Relaxed structures from a DFT study of Y on Se's site in free-standing monolayer 1T-PtSe2

They can include metastable forms and reference structures, such as a clean host or a free molecule. Learned potentials proposed many of the starting structures, and made any amorphous part.

A slab (Pt25Se49Y, charge +1, net moment 2 μB), relaxed in r2SCAN+rVV10:
75
Lattice="18.4222 0 0 -9.2111 15.9541 0 0 0 19" pbc="T T F"
Se 1.896 1.098 7.915
Se 16.363 1.442 7.903
Se 12.812 1.12 8.05
Se 3.834 4.342 7.978
Se 9.427 13.483 7.979
Se 5.548 13.833 7.982
Se 5.458 1.036 8.128
Se 9.166 1.069 8.119
Se 7.344 4.235 8.128
Se -0.046 4.292 8.146
Se 11.005 4.275 8.127
Se 14.589 4.38 8.059
Se 9.225 7.433 8.138
Se 1.829 7.461 8.119
Se 5.532 7.455 8.104
Se 3.695 10.63 8.088
Se 7.394 10.588 8.114
Se 1.82 13.839 8.084
Se 12.908 7.448 8.194
Se -1.847 7.462 8.2
Se -3.672 10.633 8.239
Se -0.007 10.64 8.16
Se 11.117 10.603 8.215
Se -5.51 13.783 8.232
Se -1.864 13.811 8.17
Pt 8.896 15.803 8.312
Pt 14.699 0.094 9.269
Pt 1.812 3.244 9.337
Pt 7.432 12.725 9.331
Pt 11.032 0.014 9.413
Pt 5.5 3.196 9.423
Pt 12.859 3.222 9.422
Pt 3.688 6.375 9.409
Pt 7.361 6.374 9.436
Pt 1.861 9.588 9.448
Pt 5.534 9.575 9.433
Pt 3.708 12.787 9.364
Pt 7.335 0.001 9.459
Pt 9.18 3.189 9.456
Pt -1.868 3.278 9.486
Pt -3.676 6.378 9.523
Pt 0.005 6.408 9.487
Pt 11.048 6.376 9.487
Pt 9.223 9.543 9.476
Pt -1.819 9.578 9.534
Pt 0.014 12.774 9.465
Pt -5.57 15.932 9.491
Pt -5.492 9.542 9.562
Pt -7.302 12.679 9.579
Pt -3.663 12.754 9.558
Se 7.524 15.055 10.282
Y 0.629 1.004 10.515
Se 14.721 2.144 10.713
Se 1.848 5.273 10.726
Se 1.901 11.736 10.744
Se 5.552 11.755 10.695
Se 3.73 14.917 10.665
Se 7.322 2.128 10.78
Se 11.041 2.129 10.76
Se 3.581 2.154 10.771
Se 5.515 5.314 10.754
Se 9.186 5.312 10.788
Se 12.882 5.304 10.817
Se 0.05 8.527 10.822
Se 3.694 8.501 10.757
Se 7.36 8.492 10.771
Se 11.047 8.483 10.841
Se 9.181 11.669 10.796
Se -3.7 14.929 10.818
Se -0.001 14.912 10.77
Se -1.797 5.325 10.863
Se -3.641 8.486 10.882
Se -5.466 11.65 10.928
Se -1.791 11.713 10.851
Se -7.099 14.702 11.097

A slab (Pt25Se49Y, charge +2, net moment 1 μB), relaxed in HSE06:
75
Lattice="18.4601 0 0 -9.23 15.9869 0 0 0 19" pbc="T T F"
Se 9.084 13.393 7.942
Pt -9.074 15.719 7.866
Se 16.621 1.122 8.08
Se 1.974 1.319 8.067
Se 0.04 4.363 8.223
Se 13.007 1.05 8.281
Se 5.476 1.086 8.308
Se 9.237 1.061 8.313
Se 7.369 4.24 8.349
Se 11.104 4.227 8.323
Se 3.7 4.315 8.34
Se 14.799 4.271 8.279
Se 9.217 7.422 8.315
Se -1.844 7.509 8.298
Se 12.925 7.458 8.296
Se 7.33 10.602 8.346
Se -3.704 10.688 8.308
Se 11.047 10.655 8.289
Se 1.862 13.847 8.336
Se 5.557 13.819 8.326
Se -5.588 13.887 8.296
Se -1.867 13.866 8.321
Se 1.852 7.51 8.357
Se 5.518 7.452 8.368
Se -0.002 10.685 8.354
Se 3.682 10.66 8.387
Pt -1.704 3.212 9.5
Pt 3.612 0.033 9.599
Pt 7.357 0.02 9.603
Pt 11.117 0.01 9.598
Pt 5.497 3.212 9.638
Pt 9.242 3.185 9.629
Pt 12.994 3.19 9.592
Pt 1.777 3.287 9.568
Pt -3.683 6.393 9.584
Pt -0.01 6.442 9.609
Pt 7.378 6.375 9.646
Pt 11.086 6.374 9.606
Pt -1.867 9.625 9.628
Pt 9.218 9.558 9.612
Pt 12.906 9.596 9.595
Pt 7.364 12.713 9.644
Pt -3.733 12.819 9.61
Pt -0.012 12.82 9.638
Pt 11.027 12.783 9.586
Pt 5.644 15.968 9.575
Pt 3.674 6.404 9.673
Pt 1.829 9.621 9.682
Pt 5.513 9.569 9.691
Pt 3.701 12.796 9.665
Y 0.065 0.533 10.381
Se 7.36 2.143 10.916
Se 11.137 2.142 10.895
Se 14.945 2.131 10.857
Se 3.565 2.162 10.933
Se -1.815 5.268 10.854
Se 1.774 5.32 10.946
Se 9.247 5.319 10.929
Se 12.949 5.316 10.902
Se -3.712 8.518 10.9
Se 11.075 8.506 10.901
Se -5.596 11.73 10.882
Se 9.23 11.679 10.923
Se -1.887 11.763 10.927
Se -3.757 14.973 10.887
Se 0.003 14.974 10.904
Se 3.767 14.977 10.891
Se 5.528 5.325 10.971
Se -0.04 8.549 10.955
Se 3.659 8.519 10.997
Se 7.395 8.498 10.954
Se 5.534 11.709 10.984
Se 1.832 11.767 10.967
Se -7.179 14.76 11.134
Se 7.239 14.769 11.104

A slab (Pt25Se49Y, charge +2, net moment 3 μB), relaxed in HSE06:
75
Lattice="18.4601 0 0 -9.23 15.9869 0 0 0 19" pbc="T T F"
Se 3.875 4.369 8.007
Se 14.585 4.369 8.007
Se 9.23 13.643 8.005
Se 5.521 1.054 8.147
Se 9.23 1.055 8.13
Se 12.939 1.054 8.148
Se 7.394 4.252 8.093
Se 11.067 4.252 8.093
Se -1.827 7.452 8.148
Se 1.827 7.452 8.148
Se 5.533 7.475 8.093
Se 9.23 7.461 8.057
Se 12.927 7.475 8.092
Se -3.682 10.664 8.13
Se 0 10.659 8.146
Se 3.682 10.664 8.13
Se 7.369 10.656 8.092
Se 11.091 10.656 8.092
Se -5.536 13.876 8.147
Se -1.845 13.855 8.145
Se 1.845 13.855 8.146
Se 5.536 13.876 8.148
Se 1.807 1.088 8.271
Se 16.653 1.089 8.273
Se -0.001 4.218 8.273
Pt 7.385 -0.001 9.443
Pt 11.075 -0.001 9.444
Pt 5.557 3.217 9.413
Pt 9.23 3.195 9.416
Pt 12.903 3.217 9.414
Pt 3.719 6.401 9.413
Pt 7.392 6.399 9.377
Pt 11.068 6.399 9.377
Pt 14.742 6.401 9.413
Pt -5.536 9.594 9.416
Pt -1.846 9.594 9.444
Pt 1.846 9.594 9.444
Pt 5.536 9.594 9.416
Pt 9.23 9.584 9.376
Pt -3.69 12.789 9.443
Pt 0 12.79 9.449
Pt 3.69 12.789 9.444
Pt 7.392 12.764 9.413
Pt 11.069 12.763 9.413
Pt 1.914 3.237 9.528
Pt 16.545 3.237 9.531
Pt 0 6.405 9.491
Pt 9.23 15.907 9.527
Pt -5.53 15.982 9.49
Pt 5.529 15.982 9.491
Se 7.384 2.145 10.732
Se 11.076 2.145 10.732
Se 5.572 5.348 10.719
Se 9.23 5.347 10.692
Se 12.889 5.348 10.719
Se -3.703 8.52 10.732
Se 3.703 8.52 10.732
Se 7.399 8.518 10.691
Se 11.061 8.518 10.691
Se -5.549 11.718 10.732
Se -1.851 11.721 10.747
Se 1.851 11.721 10.747
Se 5.549 11.718 10.732
Se 9.23 11.686 10.719
Se 0 14.927 10.747
Se 3.735 2.14 10.796
Se 14.724 2.14 10.798
Se -1.875 5.363 10.797
Se 1.875 5.362 10.796
Se 0 8.545 10.76
Se -7.37 14.879 10.796
Se -3.676 14.912 10.76
Se 3.676 14.912 10.76
Se 7.37 14.879 10.797
Y 0.001 2.129 10.995

A slab (Pt25Se49Y, charge +2, net moment 1 μB), relaxed in HSE06:
75
Lattice="18.4601 0 0 -9.23 15.9869 0 0 0 19" pbc="T T F"
Se 3.877 4.371 8.008
Se 14.579 4.372 7.999
Se 9.228 13.641 8.007
Se 9.23 1.055 8.131
Se 7.392 4.252 8.095
Se 11.066 4.252 8.092
Se 5.533 7.474 8.096
Se 9.229 7.461 8.06
Se 12.927 7.475 8.092
Se -3.682 10.664 8.13
Se 0.001 10.659 8.146
Se 3.683 10.663 8.132
Se 7.37 10.656 8.095
Se 11.09 10.656 8.094
Se -1.845 13.855 8.147
Se 1.845 13.855 8.147
Se 5.518 1.053 8.153
Se 12.942 1.052 8.151
Se -1.824 7.451 8.15
Se 1.826 7.451 8.153
Se -5.537 13.879 8.153
Se 5.537 13.878 8.153
Se 1.805 1.089 8.287
Se 16.656 1.09 8.287
Se -0.001 4.216 8.287
Pt 7.385 -0.001 9.445
Pt 11.075 -0.001 9.445
Pt 5.555 3.217 9.418
Pt 9.23 3.195 9.418
Pt 12.906 3.216 9.413
Pt 3.718 6.401 9.417
Pt 7.391 6.399 9.38
Pt 11.069 6.399 9.378
Pt 14.744 6.4 9.413
Pt -5.535 9.593 9.417
Pt -1.845 9.594 9.444
Pt 1.846 9.594 9.446
Pt 5.536 9.594 9.419
Pt 9.23 9.584 9.38
Pt -3.69 12.789 9.445
Pt 0 12.79 9.45
Pt 3.69 12.789 9.446
Pt 7.391 12.764 9.417
Pt 11.068 12.765 9.417
Pt 1.917 3.238 9.544
Pt 16.542 3.239 9.546
Pt 0 6.405 9.499
Pt 9.23 15.903 9.544
Pt -5.53 15.982 9.501
Pt 5.53 15.982 9.5
Se 7.385 2.145 10.734
Se 11.077 2.145 10.733
Se 5.571 5.348 10.723
Se 9.231 5.346 10.694
Se 12.891 5.347 10.718
Se -3.703 8.519 10.732
Se 3.703 8.521 10.735
Se 7.399 8.518 10.695
Se 11.062 8.517 10.693
Se -5.549 11.716 10.733
Se -1.851 11.721 10.747
Se 1.851 11.721 10.748
Se 5.548 11.717 10.735
Se 9.23 11.686 10.722
Se 0 14.928 10.747
Se 3.741 2.141 10.808
Se 14.717 2.14 10.807
Se -1.879 5.369 10.806
Se 1.877 5.366 10.807
Se 0 8.548 10.763
Se -7.366 14.873 10.808
Se -3.673 14.911 10.764
Se 3.674 14.911 10.764
Se 7.367 14.874 10.808
Y -0.001 2.132 11.001

A slab (Pt25Se49Y, charge +1), relaxed in HSE06:
75
Lattice="18.4601 0 0 -9.23 15.9869 0 0 0 19" pbc="T T F"
Se 9.389 13.361 7.949
Pt 9.056 15.686 7.887
Se 16.501 1.314 8.049
Se 1.814 1.103 8.068
Se -0.038 4.379 8.194
Se 5.44 1.051 8.298
Se 9.219 1.067 8.336
Se 12.988 1.094 8.322
Se 3.662 4.276 8.263
Se 14.76 4.328 8.346
Se 5.538 7.448 8.322
Se 1.849 7.516 8.297
Se 7.417 10.641 8.309
Se 3.711 10.684 8.316
Se -5.564 13.806 8.341
Se -1.868 13.847 8.347
Se 1.866 13.869 8.324
Se 5.592 13.877 8.291
Se 7.351 4.219 8.364
Se 11.093 4.235 8.397
Se 9.243 7.409 8.364
Se -1.865 7.52 8.366
Se 12.937 7.451 8.415
Se 11.132 10.591 8.383
Se -3.693 10.656 8.415
Se -0.002 10.687 8.36
Pt 1.652 3.201 9.486
Pt 7.333 0.01 9.611
Pt 11.106 0.021 9.613
Pt 14.86 0.03 9.589
Pt 5.436 3.179 9.618
Pt -1.716 3.27 9.56
Pt 0.008 6.445 9.593
Pt 3.667 6.388 9.595
Pt 7.365 6.362 9.646
Pt 1.867 9.627 9.631
Pt 5.554 9.591 9.612
Pt 9.241 9.551 9.645
Pt 0.011 12.823 9.644
Pt 3.736 12.82 9.609
Pt 7.439 12.78 9.585
Pt -5.663 15.964 9.577
Pt 9.214 3.179 9.667
Pt 12.987 3.203 9.671
Pt -3.664 6.405 9.7
Pt 11.084 6.365 9.695
Pt -5.516 9.567 9.73
Pt -1.83 9.623 9.696
Pt 11.093 12.709 9.665
Pt -3.705 12.798 9.682
Y -0.071 0.643 10.375
Se 1.8 5.262 10.842
Se 3.481 2.121 10.863
Se 7.309 2.129 10.921
Se 11.106 2.129 10.944
Se 14.927 2.147 10.933
Se -1.758 5.311 10.936
Se 5.483 5.305 10.917
Se 3.703 8.522 10.912
Se 7.375 8.503 10.929
Se 5.598 11.74 10.888
Se 9.223 11.683 10.941
Se 1.888 11.769 10.929
Se -3.782 14.981 10.898
Se -0.004 14.974 10.91
Se 3.77 14.974 10.882
Se 9.207 5.306 10.971
Se 12.952 5.316 10.999
Se -3.647 8.525 11.029
Se 0.043 8.547 10.954
Se 11.064 8.496 10.994
Se -5.533 11.72 11.016
Se -1.829 11.773 10.98
Se -7.272 14.787 11.097
Se 7.205 14.776 11.113

A slab (Pt25Se49Y, charge +1), relaxed in HSE06:
75
Lattice="18.4601 0 0 -9.23 15.9869 0 0 0 19" pbc="T T F"
Se 2.27 1.075 7.901
Se 16.22 1.07 7.943
Pt 0.02 0.319 8.04
Se -0.006 4.238 7.984
Se 3.752 4.253 8.121
Se 14.71 4.254 8.134
Se -1.865 7.473 8.125
Se 1.863 7.472 8.12
Se 9.226 13.868 8.105
Se 5.549 7.473 8.192
Se 9.232 7.489 8.222
Se 12.913 7.474 8.197
Se -3.686 10.688 8.232
Se 0 10.674 8.234
Se 3.686 10.688 8.232
Se 7.388 10.744 8.221
Se 11.072 10.744 8.221
Se 5.592 1.043 8.263
Se 12.879 1.044 8.275
Se 9.234 1.065 8.299
Se 7.4 4.252 8.251
Se 11.068 4.251 8.257
Se -5.492 13.877 8.269
Se -1.831 13.858 8.311
Se 1.834 13.858 8.314
Se 5.491 13.879 8.278
Pt -1.791 3.149 9.296
Pt 1.791 3.147 9.274
Pt 0 6.361 9.356
Pt 3.681 6.364 9.443
Pt 5.521 3.204 9.52
Pt 12.943 3.204 9.533
Pt 7.385 6.41 9.518
Pt 11.077 6.411 9.522
Pt 14.779 6.368 9.45
Pt -5.543 9.612 9.506
Pt -1.846 9.572 9.498
Pt 1.846 9.57 9.496
Pt 5.543 9.609 9.504
Pt 9.231 9.64 9.51
Pt -7.386 12.866 9.537
Pt 7.384 12.862 9.542
Pt 3.765 0.003 9.57
Pt 14.7 -0.001 9.588
Pt 9.232 3.206 9.583
Pt -3.681 12.786 9.589
Pt 0 12.77 9.599
Pt 3.681 12.784 9.593
Pt -1.826 15.984 9.613
Pt 1.83 15.984 9.617
Y -0.02 0.605 10.612
Se -1.78 5.225 10.661
Se 1.781 5.215 10.65
Se 0.001 8.44 10.746
Se 3.582 2.172 10.784
Se 14.878 2.172 10.806
Se 5.512 5.342 10.797
Se 12.948 5.345 10.805
Se 9.23 5.366 10.845
Se -3.695 8.487 10.774
Se 3.694 8.482 10.77
Se 7.392 8.55 10.803
Se 11.068 8.552 10.804
Se -5.573 11.725 10.83
Se 5.572 11.718 10.833
Se 9.231 11.783 10.816
Se 7.361 2.162 10.877
Se 11.099 2.161 10.883
Se -1.848 11.668 10.869
Se 1.847 11.664 10.87
Se -3.669 14.914 10.923
Se 0 14.9 10.929
Se 3.667 14.91 10.931
Se 7.129 14.838 11.099
Se -7.139 14.857 11.078

A slab (Pt25Se49Y, net moment 3 μB), relaxed in HSE06:
75
Lattice="18.4601 0 0 -9.23 15.9869 0 0 0 19" pbc="T T F"
Pt 9.03 15.803 7.879
Se 16.357 1.335 8.09
Se 9.315 13.451 8.107
Se 1.945 1.127 8.154
Se 5.525 1.058 8.34
Se 12.914 1.088 8.349
Se 3.816 4.341 8.261
Se 14.601 4.382 8.288
Se 9.224 1.075 8.374
Se -0.03 4.252 8.396
Se 7.395 4.271 8.37
Se 11.051 4.283 8.386
Se -1.846 7.464 8.43
Se 1.84 7.463 8.388
Se 5.544 7.478 8.38
Se 9.238 7.47 8.394
Se 12.928 7.48 8.432
Se -3.686 10.65 8.448
Se 11.12 10.642 8.435
Se 0 10.656 8.409
Se 3.702 10.665 8.389
Se 7.392 10.665 8.395
Se -5.535 13.826 8.396
Se -1.85 13.844 8.395
Se 1.851 13.859 8.376
Se 5.568 13.877 8.362
Pt 14.773 0.04 9.636
Pt 1.806 3.168 9.611
Pt 5.53 3.204 9.637
Pt -5.563 15.982 9.636
Pt 7.37 0.003 9.67
Pt 11.08 0.01 9.668
Pt -1.864 3.233 9.663
Pt 9.22 3.199 9.689
Pt 12.905 3.221 9.663
Pt 0.006 6.385 9.703
Pt 3.7 6.383 9.66
Pt 7.384 6.4 9.681
Pt 11.072 6.402 9.708
Pt 14.767 6.393 9.723
Pt -1.831 9.592 9.735
Pt 1.857 9.595 9.695
Pt 5.543 9.602 9.697
Pt 9.238 9.596 9.705
Pt -7.364 12.769 9.709
Pt -3.688 12.793 9.722
Pt 0.01 12.796 9.695
Pt 3.712 12.808 9.673
Pt 7.412 12.801 9.665
Pt -5.519 9.589 9.764
Y -0.076 0.729 10.308
Se 3.64 2.137 10.911
Se 1.846 5.246 10.938
Se 7.352 2.132 10.97
Se 11.081 2.133 10.981
Se 14.776 2.16 10.961
Se -1.819 5.29 11.011
Se 5.537 5.318 10.966
Se 9.218 5.331 10.995
Se 12.91 5.324 11.011
Se 0.028 8.522 11.016
Se 3.693 8.509 10.992
Se 7.385 8.527 10.994
Se 11.067 8.523 11.03
Se -1.826 11.738 11.022
Se 1.872 11.739 10.987
Se 5.557 11.749 10.981
Se 9.23 11.733 10.997
Se 0.001 14.937 10.979
Se -3.718 14.954 10.973
Se 3.721 14.951 10.953
Se -3.659 8.512 11.059
Se -5.521 11.738 11.057
Se -7.261 14.87 11.109
Se 7.209 14.856 11.121

A slab (Pt25Se49Y, net moment 1 μB), relaxed in HSE06:
75
Lattice="18.4601 0 0 -9.23 15.9869 0 0 0 19" pbc="T T F"
Se 3.934 4.414 8.049
Se 9.22 13.57 8.048
Se 14.565 4.381 8.088
Se 5.538 1.072 8.223
Se 9.23 1.07 8.236
Se 12.922 1.066 8.236
Se 7.409 4.259 8.228
Se 11.056 4.266 8.215
Se -1.846 7.461 8.236
Se 1.838 7.457 8.244
Se 5.541 7.486 8.236
Se 9.228 7.462 8.208
Se 12.91 7.477 8.215
Se 7.363 10.642 8.235
Se 11.092 10.638 8.227
Se -3.696 10.656 8.236
Se -0.007 10.66 8.23
Se 3.694 10.657 8.246
Se -5.544 13.852 8.222
Se -1.851 13.858 8.224
Se 1.841 13.86 8.23
Se 5.538 13.864 8.244
Se 1.809 1.087 8.258
Se 16.616 1.118 8.297
Se -0.044 4.235 8.297
Pt 3.687 0.003 9.519
Pt 7.38 0.003 9.53
Pt 11.074 0.001 9.538
Pt 1.903 3.239 9.492
Pt 5.562 3.215 9.514
Pt 9.235 3.197 9.543
Pt 12.905 3.216 9.515
Pt 3.713 6.415 9.527
Pt 7.388 6.4 9.519
Pt 11.068 6.4 9.515
Pt 14.744 6.401 9.515
Pt -5.535 9.588 9.543
Pt -1.848 9.594 9.538
Pt 1.842 9.595 9.539
Pt 9.228 9.586 9.519
Pt -3.696 12.792 9.53
Pt -0.005 12.792 9.531
Pt 3.687 12.792 9.538
Pt 7.378 12.761 9.526
Pt 11.073 12.76 9.514
Pt 9.223 15.916 9.491
Pt 14.761 0.003 9.555
Pt 16.516 3.254 9.568
Pt -0.006 6.399 9.555
Pt 5.534 9.595 9.556
Se 7.392 2.124 10.849
Se 11.092 2.13 10.847
Se 3.701 2.151 10.804
Se 1.862 5.329 10.831
Se 5.548 5.338 10.816
Se 9.232 5.338 10.83
Se 12.905 5.339 10.832
Se -3.683 8.513 10.848
Se -0.001 8.537 10.843
Se 7.388 8.524 10.834
Se 11.069 8.52 10.83
Se -5.528 11.72 10.849
Se -1.849 11.727 10.834
Se 1.839 11.728 10.836
Se 9.228 11.711 10.816
Se -7.396 14.903 10.803
Se -3.698 14.925 10.823
Se -0.004 14.922 10.834
Se 3.683 14.917 10.843
Se 7.392 14.907 10.83
Se 14.737 2.134 10.875
Se -1.863 5.355 10.875
Se 3.673 8.538 10.868
Se 5.519 11.735 10.867
Y 0.052 2.1 10.952

A slab (Pt25Se49Y, charge -1), relaxed in r2SCAN+rVV10:
75
Lattice="18.4222 0 0 -9.2111 15.9541 0 0 0 19" pbc="T T F"
Se 3.939 4.41 8.048
Se 9.204 13.527 8.047
Se 14.473 4.407 8.051
Se 5.524 1.074 8.239
Se 12.885 1.074 8.242
Se -1.857 7.449 8.241
Se 1.843 7.45 8.24
Se 9.204 7.449 8.241
Se -0.007 10.639 8.235
Se -5.537 13.824 8.239
Se -1.85 13.832 8.235
Se 1.836 13.832 8.236
Se 5.523 13.825 8.241
Se 1.811 1.081 8.251
Se 9.205 1.078 8.259
Se 16.597 1.082 8.253
Se -0.007 4.231 8.252
Se 7.393 4.257 8.252
Se 11.017 4.256 8.253
Se 5.533 7.478 8.252
Se 12.876 7.476 8.253
Se -3.7 10.635 8.258
Se 3.686 10.635 8.259
Se 7.344 10.614 8.252
Se 11.064 10.613 8.252
Pt 1.896 3.229 9.502
Pt 16.513 3.23 9.505
Pt 9.205 15.889 9.503
Pt 3.675 0.005 9.552
Pt 7.36 0.004 9.567
Pt 11.048 0.004 9.568
Pt 14.734 0.006 9.554
Pt 5.544 3.208 9.552
Pt 9.204 3.193 9.597
Pt 12.866 3.208 9.554
Pt -0.007 6.383 9.553
Pt 3.701 6.4 9.552
Pt 7.368 6.389 9.567
Pt 11.041 6.389 9.567
Pt 14.708 6.399 9.554
Pt -1.848 9.575 9.568
Pt 1.834 9.575 9.568
Pt 5.518 9.578 9.597
Pt 9.204 9.57 9.567
Pt 12.89 9.577 9.597
Pt 7.361 12.74 9.552
Pt 11.047 12.74 9.552
Pt -3.692 12.769 9.567
Pt -0.007 12.768 9.561
Pt 3.678 12.769 9.568
Se 3.672 2.147 10.858
Se 7.351 2.112 10.922
Se 11.057 2.112 10.923
Se 14.737 2.146 10.861
Se -1.859 5.309 10.86
Se 1.846 5.309 10.859
Se 5.525 5.325 10.878
Se 9.204 5.326 10.903
Se 12.884 5.325 10.879
Se -3.669 8.514 10.922
Se -0.007 8.51 10.885
Se 3.655 8.514 10.922
Se 7.365 8.511 10.903
Se 11.043 8.511 10.903
Se -5.522 11.723 10.922
Se -1.845 11.706 10.889
Se 1.831 11.706 10.889
Se 5.508 11.723 10.923
Se 9.204 11.698 10.878
Se -7.392 14.891 10.858
Se -3.695 14.896 10.883
Se -0.007 14.89 10.889
Se 3.68 14.896 10.885
Se 7.379 14.891 10.859
Y -0.005 2.131 10.953

A slab (Pt25Se49Y, charge -1, net moment 2 μB), relaxed in r2SCAN+rVV10:
75
Lattice="18.4222 0 0 -9.2111 15.9541 0 0 0 19" pbc="T T F"
Pt 8.993 15.767 7.879
Se 16.315 1.322 8.014
Se 1.938 1.11 8.103
Se 9.295 13.427 8.095
Se 3.836 4.351 8.191
Se 14.561 4.39 8.241
Se 5.504 1.052 8.317
Se 12.887 1.084 8.321
Se -0.028 4.239 8.315
Se 1.841 7.446 8.342
Se 1.848 13.829 8.338
Se 5.567 13.838 8.33
Se 9.2 1.076 8.354
Se 7.38 4.251 8.367
Se 11.019 4.266 8.381
Se 9.214 7.445 8.398
Se -1.856 7.451 8.384
Se 5.534 7.456 8.367
Se 12.891 7.463 8.422
Se -3.691 10.621 8.423
Se -0.003 10.632 8.365
Se 3.701 10.636 8.361
Se 7.378 10.635 8.387
Se 11.091 10.609 8.427
Se -5.534 13.785 8.365
Se -1.852 13.814 8.36
Pt 14.752 0.034 9.614
Pt 1.756 3.132 9.579
Pt -1.828 3.208 9.617
Pt 5.491 3.185 9.639
Pt -5.569 15.944 9.617
Pt 7.347 -0.001 9.664
Pt 11.059 0.006 9.66
Pt 9.197 3.185 9.706
Pt 12.895 3.206 9.663
Pt -3.682 6.379 9.717
Pt 0.003 6.363 9.657
Pt 3.675 6.361 9.653
Pt 7.359 6.373 9.699
Pt 11.048 6.378 9.726
Pt -1.83 9.568 9.718
Pt 1.85 9.57 9.676
Pt 5.53 9.576 9.702
Pt 9.215 9.568 9.723
Pt -7.355 12.739 9.71
Pt -3.685 12.763 9.713
Pt 0.009 12.767 9.677
Pt 3.706 12.777 9.66
Pt 7.404 12.775 9.667
Pt -5.512 9.566 9.773
Y -0.082 0.817 10.292
Se 3.597 2.123 10.912
Se 1.824 5.216 10.92
Se 7.323 2.111 11.002
Se 11.068 2.112 11.01
Se 14.776 2.147 10.954
Se -1.804 5.259 10.988
Se 5.499 5.293 10.982
Se 9.194 5.306 11.036
Se 12.899 5.302 11.029
Se 0.026 8.49 11.008
Se 3.67 8.49 11.011
Se 7.358 8.503 11.03
Se -1.821 11.711 11.028
Se 1.864 11.712 10.992
Se 5.537 11.731 11.007
Se 9.21 11.71 11.029
Se -3.716 14.915 10.987
Se 0.001 14.898 10.99
Se 3.714 14.914 10.962
Se -3.641 8.494 11.082
Se 11.047 8.5 11.068
Se -5.505 11.721 11.086
Se 7.21 14.84 11.121
Se -7.276 14.855 11.102

A slab (Pt25Se49Y, charge -1), relaxed in HSE06:
75
Lattice="18.4601 0 0 -9.23 15.9869 0 0 0 19" pbc="T T F"
Se 3.97 4.423 8.074
Se 14.491 4.423 8.074
Se 9.23 13.535 8.074
Se 1.822 1.079 8.284
Se 5.544 1.073 8.269
Se 9.23 1.077 8.288
Se 12.916 1.073 8.27
Se 16.638 1.079 8.285
Se 0 4.236 8.285
Se 7.416 4.262 8.284
Se 11.045 4.262 8.284
Se -1.855 7.462 8.269
Se 1.856 7.462 8.269
Se 5.553 7.489 8.284
Se 9.23 7.46 8.271
Se 12.907 7.488 8.284
Se 7.367 10.631 8.284
Se 11.093 10.631 8.284
Se -3.701 10.652 8.288
Se 0 10.657 8.263
Se 3.702 10.652 8.288
Se -5.541 13.846 8.269
Se 5.541 13.846 8.27
Se -1.847 13.856 8.262
Se 1.847 13.856 8.263
Pt 1.915 3.237 9.506
Pt 16.545 3.237 9.507
Pt 9.23 15.907 9.506
Pt 3.69 0.001 9.56
Pt 7.383 -0.001 9.575
Pt 11.077 -0.001 9.575
Pt 14.771 0.001 9.561
Pt 5.567 3.212 9.561
Pt 9.23 3.195 9.606
Pt 12.893 3.212 9.561
Pt 0 6.392 9.56
Pt 3.72 6.413 9.561
Pt 7.391 6.399 9.577
Pt 11.069 6.399 9.577
Pt 14.741 6.413 9.561
Pt -5.536 9.593 9.606
Pt -1.845 9.591 9.575
Pt 1.845 9.591 9.575
Pt 5.536 9.593 9.606
Pt 9.23 9.584 9.577
Pt -3.692 12.791 9.575
Pt 0 12.79 9.566
Pt 3.692 12.791 9.575
Pt 7.382 12.756 9.561
Pt 11.078 12.756 9.561
Se 3.695 2.148 10.842
Se 14.765 2.148 10.843
Se -1.861 5.324 10.843
Se 1.861 5.323 10.842
Se -7.396 14.91 10.842
Se 7.397 14.91 10.843
Y 0.001 2.131 10.926
Se 7.378 2.109 10.911
Se 11.082 2.109 10.911
Se 5.545 5.333 10.864
Se 9.23 5.333 10.891
Se 12.916 5.333 10.864
Se -3.669 8.533 10.911
Se 0 8.524 10.869
Se 3.669 8.533 10.911
Se 7.388 8.524 10.892
Se 11.073 8.524 10.891
Se -5.521 11.74 10.911
Se -1.84 11.727 10.874
Se 1.84 11.727 10.874
Se 5.521 11.74 10.911
Se 9.23 11.716 10.864
Se -3.694 14.922 10.868
Se 0 14.915 10.874
Se 3.694 14.922 10.869

A slab (Pt25Se49Y, charge -1, net moment 2 μB), relaxed in HSE06:
75
Lattice="18.4601 0 0 -9.23 15.9869 0 0 0 19" pbc="T T F"
Pt 9.011 15.783 7.882
Se 1.94 1.102 8.133
Se 16.349 1.322 8.06
Se 9.316 13.438 8.132
Se 3.87 4.382 8.212
Se 5.521 1.061 8.348
Se 14.593 4.4 8.292
Se 9.221 1.083 8.393
Se 12.911 1.093 8.362
Se -0.033 4.255 8.354
Se 7.399 4.268 8.407
Se 11.043 4.282 8.424
Se -1.862 7.472 8.428
Se 1.846 7.468 8.385
Se 5.547 7.479 8.412
Se 9.234 7.465 8.441
Se -0.004 10.656 8.41
Se 3.709 10.662 8.407
Se 7.394 10.658 8.429
Se -5.54 13.811 8.404
Se -1.855 13.843 8.4
Se 1.851 13.86 8.381
Se 5.573 13.867 8.372
Se 12.915 7.482 8.466
Se -3.698 10.645 8.467
Se 11.113 10.633 8.469
Pt 14.776 0.037 9.633
Pt 1.761 3.138 9.583
Pt -1.843 3.228 9.628
Pt -5.572 15.978 9.629
Pt 7.364 0.003 9.679
Pt 11.08 0.011 9.679
Pt 5.509 3.198 9.652
Pt 9.217 3.196 9.725
Pt 12.916 3.218 9.687
Pt -3.694 6.4 9.74
Pt 0.004 6.379 9.676
Pt 3.687 6.383 9.671
Pt 7.375 6.392 9.719
Pt 11.069 6.397 9.75
Pt -1.833 9.591 9.742
Pt 1.854 9.594 9.699
Pt 5.542 9.601 9.726
Pt 9.234 9.592 9.745
Pt -7.366 12.766 9.73
Pt -3.69 12.792 9.733
Pt 0.008 12.796 9.698
Pt 3.711 12.808 9.683
Pt 7.415 12.801 9.684
Pt -5.523 9.589 9.796
Y -0.064 0.797 10.294
Se 3.611 2.132 10.895
Se 1.834 5.225 10.905
Se 7.342 2.117 10.996
Se 11.088 2.119 11.01
Se 14.801 2.153 10.955
Se -1.811 5.279 10.985
Se 5.511 5.306 10.975
Se 9.212 5.321 11.035
Se 12.923 5.318 11.032
Se 0.027 8.51 11.009
Se 3.678 8.516 11.015
Se 7.374 8.525 11.031
Se -1.823 11.739 11.029
Se 1.866 11.741 10.993
Se 9.228 11.739 11.026
Se 5.551 11.765 11.007
Se -0.001 14.934 10.986
Se -3.725 14.954 10.978
Se 3.723 14.952 10.959
Se -3.651 8.519 11.083
Se 11.068 8.522 11.07
Se -5.516 11.747 11.084
Se -7.273 14.882 11.105
Se 7.221 14.875 11.118
